Relaxed structures: CuZnPI

In CuZnPI at 1 GPa, every Zn atom was replaced by Be, Mg or Cd. Each began in the structure of CuZnPI, and the atoms and the lattice relaxed at 1 GPa within its symmetry.

CuZnPI (Pmm2), at 1 GPa, relaxed in r2SCAN (VASP):
{"group": "Pmm2", "cell": {"a": 3.684, "b": 4.071, "c": 6.131}, "sites": [["Cu", "1a", 0, 0, 0.5168], ["I", "1b", 0, 0.5, 0.8021], ["P", "1c", 0.5, 0, 0.3081], ["Zn", "1d", 0.5, 0.5, 0.1368]]}

CuZnPI (Pmm2), at 1 GPa, relaxed in PBEsol (VASP):
{"group": "Pmm2", "cell": {"a": 3.661, "b": 4.046, "c": 6.03}, "sites": [["Cu", "1a", 0, 0, 0.5208], ["I", "1b", 0, 0.5, 0.7983], ["P", "1c", 0.5, 0, 0.3096], ["Zn", "1d", 0.5, 0.5, 0.1351]]}

CuZnPI (Pmm2), at 1 GPa, relaxed in vdW-DF-C09 (SIESTA):
{"group": "Pmm2", "cell": {"a": 3.656, "b": 4.091, "c": 6.182}, "sites": [["Cu", "1a", 0, 0, 0.52], ["I", "1b", 0, 0.5, 0.8001], ["P", "1c", 0.5, 0, 0.307], ["Zn", "1d", 0.5, 0.5, 0.1367]]}

CuBePI (Pmm2), at 1 GPa, relaxed in r2SCAN (VASP):
{"group": "Pmm2", "cell": {"a": 3.587, "b": 3.81, "c": 5.95}, "sites": [["Be", "1d", 0.5, 0.5, 0.1268], ["Cu", "1a", 0, 0, 0.5133], ["I", "1b", 0, 0.5, 0.8348], ["P", "1c", 0.5, 0, 0.2889]]}

CuBePI (Pmm2), at 1 GPa, relaxed in PBEsol (VASP):
{"group": "Pmm2", "cell": {"a": 3.547, "b": 3.795, "c": 5.849}, "sites": [["Be", "1d", 0.5, 0.5, 0.1246], ["Cu", "1a", 0, 0, 0.5182], ["I", "1b", 0, 0.5, 0.8328], ["P", "1c", 0.5, 0, 0.2883]]}

CuMgPI (Pmm2), at 1 GPa, relaxed in r2SCAN (VASP):
{"group": "Pmm2", "cell": {"a": 3.682, "b": 4.294, "c": 6.375}, "sites": [["Cu", "1a", 0, 0, 0.5191], ["I", "1b", 0, 0.5, 0.7963], ["Mg", "1d", 0.5, 0.5, 0.1298], ["P", "1c", 0.5, 0, 0.3185]]}

CuMgPI (Pmm2), at 1 GPa, relaxed in PBEsol (VASP):
{"group": "Pmm2", "cell": {"a": 3.675, "b": 4.24, "c": 6.298}, "sites": [["Cu", "1a", 0, 0, 0.5238], ["I", "1b", 0, 0.5, 0.788], ["Mg", "1d", 0.5, 0.5, 0.1274], ["P", "1c", 0.5, 0, 0.3246]]}

CuCdPI (Pmm2), at 1 GPa, relaxed in r2SCAN (VASP):
{"group": "Pmm2", "cell": {"a": 3.757, "b": 4.256, "c": 6.454}, "sites": [["Cd", "1d", 0.5, 0.5, 0.1338], ["Cu", "1a", 0, 0, 0.5199], ["I", "1b", 0, 0.5, 0.7783], ["P", "1c", 0.5, 0, 0.3319]]}

CuCdPI (Pmm2), at 1 GPa, relaxed in PBEsol (VASP):
{"group": "Pmm2", "cell": {"a": 3.709, "b": 4.205, "c": 6.392}, "sites": [["Cd", "1d", 0.5, 0.5, 0.1309], ["Cu", "1a", 0, 0, 0.5251], ["I", "1b", 0, 0.5, 0.7751], ["P", "1c", 0.5, 0, 0.3327]]}

CuCdPI (Pmm2), at 1 GPa, relaxed in vdW-DF-C09 (SIESTA):
{"group": "Pmm2", "cell": {"a": 3.717, "b": 4.238, "c": 6.478}, "sites": [["Cd", "1d", 0.5, 0.5, 0.1327], ["Cu", "1a", 0, 0, 0.5233], ["I", "1b", 0, 0.5, 0.7783], ["P", "1c", 0.5, 0, 0.3295]]}
